Relaxed structures from a DFT study of Ti at the Σ7 (321)[-111] symmetric tilt grain boundary in bcc Mo

They can include metastable forms and reference structures, such as a clean host or a free molecule. Learned potentials proposed many of the starting structures, and made any amorphous part.

A periodic cell (Mo149Ti), relaxed in r2SCAN with the first 20 atoms held:
150
Lattice="7.2764 6.8065 0 -6.3669 6.8065 0 0 0 25.7458" pbc="T T T"
Mo -0.894 1.156 0.536
Mo -4.533 7.961 0.536
Mo -1.804 7.962 0.536
Mo 0.925 7.962 0.536
Mo 3.654 7.962 0.536
Mo -1.869 3.673 0.943
Mo 0.859 3.672 0.943
Mo 3.588 3.673 0.943
Mo -0.05 10.479 0.943
Mo 2.678 10.479 0.943
Mo 0.036 1.312 23.963
Mo -3.602 8.119 23.963
Mo -0.873 8.119 23.963
Mo 1.855 8.119 23.963
Mo 4.584 8.119 23.963
Mo -2.767 5.698 24.999
Mo -0.039 5.698 24.999
Mo 2.69 5.698 24.999
Mo 5.419 5.698 24.999
Mo 1.78 12.504 24.999
Mo -5.472 6.002 2.044
Mo -2.743 6.002 2.043
Mo -0.015 6.003 2.043
Mo 2.714 6.003 2.043
Mo 5.443 6.002 2.044
Mo -0.018 1.694 2.897
Mo -3.656 8.5 2.897
Mo -0.928 8.5 2.897
Mo 1.801 8.5 2.897
Mo 4.529 8.5 2.897
Mo -3.646 4.08 3.637
Mo -0.917 4.08 3.637
Mo 1.812 4.081 3.637
Mo -1.827 10.887 3.637
Mo 0.902 10.887 3.637
Mo -4.574 6.518 4.538
Mo -1.845 6.518 4.538
Mo 0.884 6.518 4.538
Mo 3.612 6.518 4.538
Mo 6.341 6.518 4.538
Mo -1.843 2.155 5.373
Mo 0.886 2.155 5.373
Mo -2.752 8.961 5.373
Mo -0.024 8.961 5.373
Mo 2.705 8.961 5.373
Mo -2.742 4.574 6.191
Mo -0.014 4.574 6.191
Mo 2.715 4.574 6.192
Mo -0.923 11.381 6.192
Mo 1.805 11.381 6.191
Mo -0.016 0.212 7.049
Mo -3.655 7.019 7.049
Mo -0.926 7.018 7.049
Mo 1.802 7.018 7.049
Mo 4.531 7.019 7.049
Mo -0.927 2.641 7.918
Mo 1.801 2.641 7.919
Mo -1.837 9.447 7.919
Mo 0.891 9.447 7.919
Mo 3.62 9.447 7.918
Mo -4.557 5.052 8.698
Mo -1.83 5.052 8.697
Mo 0.9 5.053 8.7
Mo 3.629 5.052 8.698
Mo -0.009 11.859 8.697
Mo -5.461 7.524 9.562
Mo -2.733 7.523 9.563
Mo -0.004 7.522 9.564
Mo 2.725 7.524 9.565
Mo 5.453 7.524 9.562
Mo -2.727 3.092 10.535
Mo 0.002 3.093 10.536
Mo 2.732 3.094 10.534
Mo -0.907 9.899 10.537
Mo 1.823 9.9 10.534
Mo -3.681 5.507 11.087
Mo -0.953 5.508 11.086
Mo 1.783 5.51 11.09
Mo 4.509 5.507 11.086
Mo 0.869 12.318 11.084
Mo -0.872 1.122 12.123
Mo -4.509 7.925 12.126
Mo -1.785 7.921 12.122
Mo 0.945 7.923 12.125
Mo 3.674 7.924 12.125
Mo 2.722 5.641 13.415
Mo 5.442 5.642 13.394
Mo -2.748 5.653 13.409
Mo -0.018 5.654 13.399
Mo 1.795 12.457 13.403
Mo -1.774 3.142 13.821
Mo 0.95 3.133 13.816
Mo -2.691 9.943 13.824
Mo 2.777 9.945 13.818
Mo 0.033 9.951 13.838
Mo -4.545 7.611 14.915
Mo -1.811 7.605 14.915
Mo 0.924 7.61 14.912
Mo 3.642 7.617 14.912
Mo 6.364 7.603 14.92
Mo -3.637 5.114 15.768
Mo -0.888 5.115 15.765
Mo 1.819 5.115 15.771
Ti 4.558 5.108 15.769
Mo 0.935 11.915 15.77
Mo 0 2.725 16.508
Mo 2.736 2.731 16.509
Mo -0.901 9.513 16.526
Mo 1.819 9.532 16.515
Mo 4.548 9.539 16.51
Mo -5.437 7.099 17.41
Mo -2.714 7.093 17.409
Mo 0.016 7.11 17.408
Mo 2.754 7.095 17.405
Mo 5.481 7.106 17.419
Mo -1.801 4.657 18.24
Mo 0.926 4.652 18.247
Mo 0.009 11.464 18.235
Mo 3.649 4.654 18.259
Mo 2.746 11.461 18.252
Mo -0.906 2.23 19.058
Mo 1.822 2.235 19.063
Mo -1.812 9.043 19.067
Mo 0.92 9.045 19.07
Mo 3.644 9.047 19.065
Mo -3.626 6.6 19.922
Mo -0.899 6.604 19.921
Mo 1.828 6.607 19.921
Mo 4.559 6.602 19.925
Mo 0.923 13.407 19.926
Mo -2.713 4.171 20.791
Mo 0.015 4.175 20.791
Mo 2.744 4.173 20.786
Mo -0.894 10.979 20.794
Mo 1.832 10.979 20.792
Mo 0.914 1.762 21.569
Mo -2.725 8.572 21.571
Mo 0.005 8.57 21.573
Mo 2.734 8.569 21.573
Mo 5.463 8.569 21.571
Mo -4.546 6.1 22.437
Mo -1.818 6.101 22.437
Mo 0.911 6.099 22.434
Mo 3.638 6.101 22.433
Mo 6.368 6.101 22.437
Mo -0.916 3.725 23.406
Mo 1.812 3.726 23.41
Mo -1.827 10.533 23.403
Mo 0.903 10.532 23.407
Mo 3.632 10.532 23.407

A periodic cell (Mo149Ti), relaxed in r2SCAN with the first 20 atoms held:
150
Lattice="7.2764 6.8065 0 -6.3669 6.8065 0 0 0 25.7458" pbc="T T T"
Mo -0.894 1.156 0.536
Mo -4.533 7.961 0.536
Mo -1.804 7.962 0.536
Mo 0.925 7.962 0.536
Mo 3.654 7.962 0.536
Mo -1.869 3.673 0.943
Mo 0.859 3.672 0.943
Mo 3.588 3.673 0.943
Mo -0.05 10.479 0.943
Mo 2.678 10.479 0.943
Mo 0.036 1.312 23.963
Mo -3.602 8.119 23.963
Mo -0.873 8.119 23.963
Mo 1.855 8.119 23.963
Mo 4.584 8.119 23.963
Mo -2.767 5.698 24.999
Mo -0.039 5.698 24.999
Mo 2.69 5.698 24.999
Mo 5.419 5.698 24.999
Mo 1.78 12.504 24.999
Mo -5.473 6.001 2.044
Mo -2.744 6.001 2.045
Mo -0.016 6.001 2.044
Mo 2.712 6.001 2.045
Mo 5.441 6.001 2.044
Mo -0.019 1.691 2.897
Mo -3.658 8.498 2.898
Mo -0.929 8.497 2.898
Mo 1.8 8.498 2.897
Mo 4.528 8.498 2.898
Mo -3.647 4.078 3.638
Mo -0.918 4.078 3.639
Mo 1.811 4.077 3.635
Mo -1.829 10.885 3.639
Mo 0.9 10.884 3.638
Mo -4.577 6.514 4.539
Mo -1.848 6.515 4.538
Mo 0.881 6.514 4.54
Mo 3.609 6.514 4.539
Mo 6.339 6.514 4.539
Mo -1.846 2.15 5.374
Mo 0.883 2.151 5.375
Mo -2.756 8.956 5.376
Mo -0.027 8.957 5.374
Mo 2.701 8.957 5.374
Mo -2.746 4.569 6.192
Mo -0.019 4.569 6.189
Mo 2.709 4.57 6.197
Mo -0.927 11.375 6.193
Mo 1.802 11.376 6.193
Mo -0.019 0.206 7.049
Mo -3.659 7.013 7.05
Mo 4.528 7.012 7.049
Mo -0.929 7.011 7.052
Mo 1.799 7.013 7.052
Mo -0.932 2.636 7.922
Mo 1.796 2.637 7.923
Mo -1.843 9.441 7.922
Mo 0.885 9.44 7.921
Mo 3.616 9.439 7.921
Mo -4.561 5.042 8.699
Mo -1.833 5.046 8.701
Mo 0.899 5.047 8.713
Mo 3.626 5.045 8.702
Mo -0.017 11.851 8.702
Mo -5.465 7.515 9.563
Mo -2.74 7.513 9.563
Mo -0.011 7.516 9.563
Mo 2.719 7.515 9.561
Mo 5.451 7.514 9.559
Mo -2.737 3.079 10.54
Mo -0.008 3.08 10.541
Mo 2.724 3.084 10.546
Mo -0.915 9.888 10.541
Mo 1.811 9.892 10.532
Mo -3.687 5.494 11.093
Mo -0.964 5.494 11.088
Mo 1.759 5.495 11.083
Mo 4.493 5.501 11.095
Mo 0.865 12.303 11.085
Mo -0.886 1.111 12.121
Mo -4.522 7.913 12.122
Mo -1.79 7.918 12.12
Mo 0.941 7.914 12.129
Mo 3.656 7.911 12.115
Ti 2.706 5.636 13.39
Mo -2.748 5.664 13.41
Mo -0.033 5.657 13.403
Mo 5.444 5.653 13.403
Mo 1.789 12.46 13.407
Mo -1.775 3.138 13.804
Mo 0.952 3.152 13.813
Mo -2.678 9.923 13.837
Mo 0.045 9.951 13.828
Mo 2.771 9.955 13.821
Mo -4.544 7.613 14.918
Mo -1.814 7.629 14.913
Mo 0.92 7.608 14.909
Mo 3.654 7.623 14.92
Mo 6.379 7.619 14.912
Mo -3.627 5.119 15.765
Mo -0.901 5.112 15.767
Mo 1.831 5.119 15.768
Mo 4.55 5.124 15.755
Mo 0.922 11.923 15.772
Mo -0.003 2.731 16.505
Mo 2.73 2.73 16.513
Mo -0.904 9.538 16.516
Mo 1.819 9.541 16.512
Mo 4.544 9.53 16.501
Mo -5.437 7.101 17.41
Mo -2.708 7.103 17.408
Mo 0.02 7.106 17.405
Mo 2.753 7.102 17.409
Mo 5.482 7.102 17.413
Mo -1.797 4.663 18.244
Mo 0.933 4.662 18.234
Mo 3.66 4.661 18.244
Mo 0.017 11.466 18.245
Mo 2.75 11.463 18.244
Mo -0.9 2.243 19.059
Mo 1.828 2.244 19.061
Mo -1.81 9.047 19.064
Mo 0.92 9.045 19.064
Mo 3.649 9.047 19.061
Mo -3.625 6.605 19.923
Mo -0.895 6.602 19.919
Mo 1.833 6.605 19.918
Mo 4.562 6.605 19.922
Mo 0.924 13.411 19.923
Mo -2.714 4.175 20.791
Mo 0.014 4.176 20.794
Mo 2.742 4.175 20.787
Mo -0.895 10.981 20.791
Mo 1.835 10.982 20.791
Mo 0.915 1.766 21.571
Mo -2.722 8.571 21.571
Mo 0.006 8.571 21.572
Mo 2.735 8.571 21.572
Mo 5.464 8.571 21.573
Mo -4.546 6.102 22.436
Mo -1.818 6.102 22.437
Mo 0.911 6.102 22.434
Mo 3.639 6.101 22.435
Mo 6.368 6.103 22.436
Mo -0.915 3.725 23.405
Mo 1.813 3.726 23.409
Mo -1.826 10.533 23.405
Mo 0.903 10.532 23.405
Mo 3.631 10.532 23.406

A slab (Mo149Ti), relaxed in r2SCAN with the first 20 atoms held:
150
Lattice="7.2764 6.8065 0 -6.3669 6.8065 0 0 0 37.22" pbc="T T F"
Mo 0.014 1.483 17.141
Mo -3.624 8.29 17.141
Mo -0.895 8.29 17.141
Mo 1.833 8.29 17.141
Mo 4.562 8.29 17.141
Mo -2.746 5.765 18.059
Mo -0.018 5.765 18.059
Mo 2.711 5.765 18.059
Mo 5.44 5.765 18.059
Mo 1.801 12.571 18.059
Mo -0.871 1.008 19.441
Mo -4.51 7.814 19.441
Mo -1.781 7.814 19.441
Mo 0.948 7.814 19.441
Mo 3.676 7.814 19.441
Mo -1.858 3.556 19.504
Mo 0.871 3.555 19.504
Mo 3.599 3.556 19.504
Mo -0.039 10.362 19.504
Mo 2.69 10.362 19.504
Mo -2.734 5.777 6.503
Mo -0.005 5.777 6.503
Mo 2.724 5.777 6.503
Mo 5.452 5.777 6.503
Mo 1.814 12.584 6.503
Mo -1.852 3.377 7.246
Mo 0.877 3.377 7.246
Mo 3.605 3.377 7.246
Mo -0.033 10.184 7.246
Mo 2.696 10.184 7.246
Mo -4.536 7.759 7.955
Mo -1.807 7.759 7.955
Mo 0.921 7.759 7.955
Mo 3.65 7.759 7.955
Mo 6.379 7.759 7.955
Mo -3.6 5.33 8.82
Mo -0.871 5.33 8.82
Mo 1.858 5.33 8.82
Mo 4.586 5.33 8.82
Mo 0.948 12.136 8.82
Mo -2.687 2.899 9.653
Mo 0.042 2.899 9.653
Mo 2.771 2.899 9.653
Mo -0.867 9.705 9.653
Mo 1.861 9.705 9.653
Mo -5.423 7.272 10.501
Mo -2.694 7.272 10.501
Mo 0.035 7.272 10.501
Mo 2.763 7.272 10.501
Mo 5.492 7.272 10.501
Mo -1.806 4.833 11.369
Mo 0.922 4.833 11.369
Mo 3.651 4.833 11.369
Mo 0.013 11.639 11.369
Mo 2.742 11.639 11.369
Mo -0.898 2.403 12.2
Mo 1.831 2.403 12.2
Mo -1.808 9.21 12.2
Mo 0.921 9.21 12.2
Mo 3.65 9.21 12.2
Mo -3.63 6.781 13.039
Mo -0.901 6.781 13.039
Mo 1.828 6.781 13.039
Mo 4.556 6.781 13.039
Mo 0.918 13.587 13.039
Mo -2.713 4.348 13.892
Mo 0.015 4.348 13.891
Mo 2.744 4.348 13.892
Mo -0.894 11.155 13.892
Mo 1.834 11.155 13.891
Mo 0.92 1.928 14.705
Mo -2.718 8.735 14.705
Mo 0.011 8.735 14.705
Mo 2.74 8.735 14.705
Mo 5.468 8.735 14.705
Mo -4.546 6.285 15.543
Mo -1.817 6.286 15.542
Mo 0.912 6.285 15.543
Mo 3.641 6.285 15.542
Mo 6.369 6.285 15.542
Mo -0.894 3.865 16.473
Mo 1.834 3.865 16.473
Mo -1.804 10.671 16.474
Mo 0.925 10.671 16.474
Mo 3.653 10.671 16.473
Mo -2.745 5.808 20.862
Mo -0.021 5.81 20.867
Mo 2.709 5.81 20.866
Mo 5.437 5.81 20.866
Mo 1.8 12.618 20.868
Mo 0.007 1.532 21.75
Mo -3.632 8.338 21.752
Mo -0.904 8.337 21.751
Mo 1.826 8.338 21.752
Mo 4.555 8.337 21.75
Mo -3.628 3.906 22.44
Mo -0.898 3.905 22.443
Mo 1.831 3.906 22.44
Mo -1.807 10.713 22.44
Mo 0.92 10.712 22.436
Mo -4.559 6.332 23.359
Mo -1.834 6.333 23.369
Mo 0.898 6.333 23.365
Mo 3.627 6.333 23.365
Mo 6.357 6.333 23.366
Mo -1.827 1.972 24.187
Mo 0.905 1.966 24.195
Mo -2.737 8.776 24.194
Mo -0.008 8.778 24.19
Mo 2.723 8.778 24.188
Mo -2.731 4.391 25.008
Mo -0.004 4.388 25.003
Mo 2.725 4.385 25.004
Mo -0.912 11.191 25.007
Mo 1.819 11.195 25.012
Mo 0 0.013 25.854
Mo -3.635 6.818 25.877
Mo -0.908 6.817 25.859
Mo 1.813 6.819 25.86
Mo 4.545 6.815 25.857
Mo -0.893 2.458 26.72
Mo 1.831 2.464 26.72
Mo -1.806 9.26 26.714
Mo 0.928 9.259 26.711
Mo 3.657 9.261 26.718
Mo -4.525 4.873 27.566
Mo -1.79 4.879 27.569
Mo 0.939 4.881 27.564
Mo 3.661 4.884 27.566
Mo 0.023 11.676 27.571
Mo -5.441 7.311 28.401
Mo -2.716 7.312 28.381
Mo -0.002 7.319 28.423
Mo 2.746 7.314 28.392
Mo 5.481 7.316 28.395
Mo -0.899 9.758 29.238
Mo -2.734 2.929 29.267
Mo 2.737 2.918 29.27
Mo -0.016 2.963 29.265
Mo 1.825 9.746 29.264
Mo -0.946 5.345 29.982
Mo -3.664 5.382 29.973
Mo 1.768 5.359 29.981
Mo 4.486 5.364 29.978
Mo 0.856 12.156 29.978
Mo -4.619 7.762 30.707
Mo 0.943 7.766 30.707
Mo 3.616 7.751 30.715
Mo 6.332 7.759 30.702
Ti -1.875 7.797 30.806

A slab (Mo149Ti), relaxed in r2SCAN with the first 20 atoms held:
150
Lattice="7.2764 6.8065 0 -6.3669 6.8065 0 0 0 37.22" pbc="T T F"
Mo 0.014 1.483 17.141
Mo -3.624 8.29 17.141
Mo -0.895 8.29 17.141
Mo 1.833 8.29 17.141
Mo 4.562 8.29 17.141
Mo -2.746 5.765 18.059
Mo -0.018 5.765 18.059
Mo 2.711 5.765 18.059
Mo 5.44 5.765 18.059
Mo 1.801 12.571 18.059
Mo -0.871 1.008 19.441
Mo -4.51 7.814 19.441
Mo -1.781 7.814 19.441
Mo 0.948 7.814 19.441
Mo 3.676 7.814 19.441
Mo -1.858 3.556 19.504
Mo 0.871 3.555 19.504
Mo 3.599 3.556 19.504
Mo -0.039 10.362 19.504
Mo 2.69 10.362 19.504
Mo -2.748 5.78 6.517
Mo 0.006 5.791 6.505
Mo 2.717 5.822 6.498
Mo 5.425 5.757 6.518
Mo 1.817 12.593 6.502
Ti -2.755 10.148 7.133
Mo 0.849 3.374 7.245
Mo 0.018 10.172 7.244
Mo 2.689 10.192 7.246
Mo -1.841 3.377 7.255
Mo -1.798 7.738 7.989
Mo -4.535 7.776 7.972
Mo 0.921 7.768 7.961
Mo 3.653 7.762 7.958
Mo 6.377 7.76 7.961
Mo -3.601 5.328 8.825
Mo -0.864 5.337 8.825
Mo 1.879 5.31 8.805
Mo 4.584 5.32 8.824
Mo 0.947 12.136 8.82
Mo -0.886 9.705 9.637
Mo -2.686 2.899 9.653
Mo 0.041 2.894 9.655
Mo 2.767 2.89 9.663
Mo 1.863 9.705 9.662
Mo -5.431 7.264 10.505
Mo -2.694 7.266 10.511
Mo 0.04 7.268 10.507
Mo 2.764 7.271 10.501
Mo 5.488 7.261 10.497
Mo -1.806 4.832 11.37
Mo 0.922 4.837 11.368
Mo 3.651 4.83 11.371
Mo 0.014 11.634 11.372
Mo 2.74 11.635 11.372
Mo -0.894 2.404 12.201
Mo 1.836 2.405 12.187
Mo -1.804 9.207 12.202
Mo 0.92 9.206 12.199
Mo 3.654 9.204 12.199
Mo -3.63 6.782 13.039
Mo -0.899 6.779 13.042
Mo 1.829 6.777 13.039
Mo 4.557 6.778 13.037
Mo 0.917 13.588 13.034
Mo -2.713 4.348 13.893
Mo 0.019 4.344 13.888
Mo 2.745 4.346 13.889
Mo -0.893 11.153 13.891
Mo 1.836 11.152 13.893
Mo 0.92 1.928 14.71
Mo -2.719 8.734 14.701
Mo 0.012 8.733 14.705
Mo 2.74 8.734 14.705
Mo 5.469 8.734 14.704
Mo -4.547 6.284 15.541
Mo -1.816 6.283 15.541
Mo 0.912 6.284 15.543
Mo 3.641 6.284 15.542
Mo 6.369 6.283 15.543
Mo -0.896 3.864 16.476
Mo 1.833 3.864 16.474
Mo -1.804 10.669 16.474
Mo 0.925 10.671 16.474
Mo 3.653 10.67 16.474
Mo -2.751 5.811 20.866
Mo -0.022 5.811 20.867
Mo 2.707 5.81 20.867
Mo 5.436 5.81 20.866
Mo 1.798 12.617 20.867
Mo 0.003 1.532 21.751
Mo -3.634 8.339 21.752
Mo -0.906 8.338 21.752
Mo 1.823 8.338 21.752
Mo 4.552 8.338 21.752
Mo -3.63 3.907 22.44
Mo -0.902 3.908 22.44
Mo 1.827 3.907 22.44
Mo -1.811 10.714 22.44
Mo 0.918 10.713 22.44
Mo -4.564 6.333 23.366
Mo -1.835 6.333 23.366
Mo 0.894 6.333 23.366
Mo 3.622 6.333 23.366
Mo 6.351 6.333 23.366
Mo -1.832 1.972 24.19
Mo 0.896 1.972 24.19
Mo -2.742 8.778 24.19
Mo -0.013 8.778 24.19
Mo 2.715 8.778 24.19
Mo -2.736 4.386 25.005
Mo -0.007 4.386 25.005
Mo 2.722 4.386 25.005
Mo -0.916 11.193 25.005
Mo 1.812 11.193 25.005
Mo -0.009 0.012 25.859
Mo -3.648 6.818 25.859
Mo -0.919 6.818 25.859
Mo 1.81 6.818 25.859
Mo 4.538 6.818 25.859
Mo -0.898 2.454 26.721
Mo 1.831 2.454 26.721
Mo -1.807 9.261 26.721
Mo 0.921 9.261 26.721
Mo 3.65 9.261 26.721
Mo -4.527 4.879 27.567
Mo -1.798 4.879 27.567
Mo 0.931 4.88 27.567
Mo 3.659 4.879 27.567
Mo 0.021 11.686 27.567
Mo -5.443 7.315 28.402
Mo -2.714 7.315 28.402
Mo 0.015 7.315 28.402
Mo 2.743 7.315 28.402
Mo 5.472 7.315 28.402
Mo -2.738 2.934 29.27
Mo -0.009 2.934 29.27
Mo 2.72 2.934 29.27
Mo -0.918 9.741 29.27
Mo 1.81 9.741 29.27
Mo -3.698 5.359 29.974
Mo -0.969 5.359 29.974
Mo 1.76 5.359 29.974
Mo 4.488 5.359 29.974
Mo 0.85 12.166 29.974
Mo -4.579 7.757 30.718
Mo -1.85 7.758 30.718
Mo 0.878 7.758 30.718
Mo 3.607 7.758 30.718
Mo 6.336 7.758 30.718

A slab (Mo149Ti), relaxed in r2SCAN with the first 20 atoms held:
150
Lattice="7.2764 6.8065 0 -6.3669 6.8065 0 0 0 37.22" pbc="T T F"
Mo 0.014 1.483 17.141
Mo -3.624 8.29 17.141
Mo -0.895 8.29 17.141
Mo 1.833 8.29 17.141
Mo 4.562 8.29 17.141
Mo -2.746 5.765 18.059
Mo -0.018 5.765 18.059
Mo 2.711 5.765 18.059
Mo 5.44 5.765 18.059
Mo 1.801 12.571 18.059
Mo -0.871 1.008 19.441
Mo -4.51 7.814 19.441
Mo -1.781 7.814 19.441
Mo 0.948 7.814 19.441
Mo 3.676 7.814 19.441
Mo -1.858 3.556 19.504
Mo 0.871 3.555 19.504
Mo 3.599 3.556 19.504
Mo -0.039 10.362 19.504
Mo 2.69 10.362 19.504
Mo -2.735 5.774 6.504
Mo -0.006 5.774 6.504
Mo 2.722 5.774 6.504
Mo 5.451 5.774 6.504
Mo 1.813 12.581 6.504
Mo -1.853 3.375 7.246
Mo 0.875 3.375 7.246
Mo 3.604 3.375 7.246
Mo -0.034 10.181 7.246
Mo 2.694 10.181 7.246
Mo -4.537 7.757 7.955
Mo -1.809 7.757 7.955
Mo 0.92 7.757 7.955
Mo 3.648 7.757 7.955
Mo 6.377 7.757 7.955
Mo -3.601 5.328 8.821
Mo -0.872 5.328 8.821
Mo 1.856 5.328 8.821
Mo 4.585 5.328 8.821
Mo 0.947 12.134 8.821
Mo -2.688 2.897 9.653
Mo 0.041 2.897 9.653
Mo 2.77 2.897 9.653
Mo -0.869 9.704 9.653
Mo 1.86 9.704 9.653
Mo -5.424 7.27 10.501
Mo -2.695 7.27 10.501
Mo 0.033 7.27 10.501
Mo 2.762 7.27 10.501
Mo 5.491 7.27 10.501
Mo -1.807 4.831 11.369
Mo 0.921 4.831 11.369
Mo 3.65 4.831 11.369
Mo 0.012 11.638 11.369
Mo 2.741 11.638 11.369
Mo -0.899 2.402 12.2
Mo 1.83 2.402 12.2
Mo -1.808 9.208 12.2
Mo 0.92 9.208 12.2
Mo 3.649 9.208 12.2
Mo -3.63 6.78 13.039
Mo -0.902 6.78 13.039
Mo 1.827 6.78 13.039
Mo 4.556 6.78 13.039
Mo 0.917 13.586 13.039
Mo -2.714 4.347 13.892
Mo 0.015 4.347 13.892
Mo 2.743 4.347 13.892
Mo -0.895 11.154 13.892
Mo 1.834 11.154 13.892
Mo 0.92 1.928 14.705
Mo -2.718 8.734 14.705
Mo 0.01 8.734 14.705
Mo 2.739 8.734 14.705
Mo 5.468 8.734 14.705
Mo -4.546 6.285 15.542
Mo -1.817 6.285 15.542
Mo 0.912 6.285 15.542
Mo 3.64 6.285 15.543
Mo 6.369 6.285 15.542
Mo -0.895 3.864 16.474
Mo 1.834 3.864 16.474
Mo -1.804 10.67 16.474
Mo 0.924 10.671 16.473
Mo 3.653 10.671 16.473
Mo -2.755 5.812 20.868
Mo -0.025 5.812 20.867
Mo 2.704 5.813 20.866
Mo 5.433 5.812 20.866
Mo 1.794 12.618 20.866
Mo -0.001 1.533 21.753
Mo -3.64 8.342 21.753
Mo -0.91 8.343 21.75
Mo 1.82 8.342 21.751
Mo 4.548 8.342 21.752
Mo -3.635 3.912 22.444
Mo -0.907 3.91 22.44
Mo 1.822 3.91 22.441
Mo -1.816 10.718 22.444
Mo 0.911 10.719 22.445
Mo -4.566 6.338 23.369
Mo -1.838 6.339 23.364
Mo 0.891 6.338 23.363
Mo 3.621 6.336 23.366
Mo 6.349 6.341 23.368
Mo -1.838 1.978 24.193
Mo 0.89 1.981 24.193
Mo -2.748 8.783 24.19
Mo -0.015 8.783 24.186
Mo 2.711 8.784 24.19
Mo -2.741 4.391 25.006
Mo -0.012 4.393 25.002
Mo 2.714 4.395 25.005
Mo -0.925 11.192 25.013
Mo 1.807 11.199 25.009
Mo -3.651 6.824 25.856
Mo -0.923 6.825 25.86
Mo 1.807 6.822 25.853
Mo 4.533 6.826 25.867
Mo 7.263 6.818 25.861
Mo -0.907 2.472 26.727
Mo 1.827 2.462 26.723
Mo -1.809 9.284 26.701
Mo 0.916 9.269 26.718
Mo 3.641 9.264 26.725
Mo -4.524 4.888 27.573
Mo -1.803 4.873 27.561
Mo 0.922 4.884 27.567
Mo 3.655 4.889 27.571
Mo 0.022 11.693 27.571
Mo -5.451 7.323 28.395
Ti -2.712 7.33 28.387
Mo 0.012 7.32 28.386
Mo 2.719 7.32 28.409
Mo 5.476 7.324 28.411
Mo -2.749 2.938 29.269
Mo -0.013 2.933 29.274
Mo 2.717 2.946 29.271
Mo -0.927 9.741 29.258
Mo 1.795 9.742 29.276
Mo -3.71 5.352 29.987
Mo -0.991 5.38 29.964
Mo 1.747 5.361 29.969
Mo 4.483 5.374 29.972
Mo 0.851 12.167 29.977
Mo -4.558 7.752 30.69
Mo -1.806 7.775 30.735
Mo 0.827 7.773 30.732
Mo 3.588 7.759 30.716
Mo 6.332 7.765 30.725
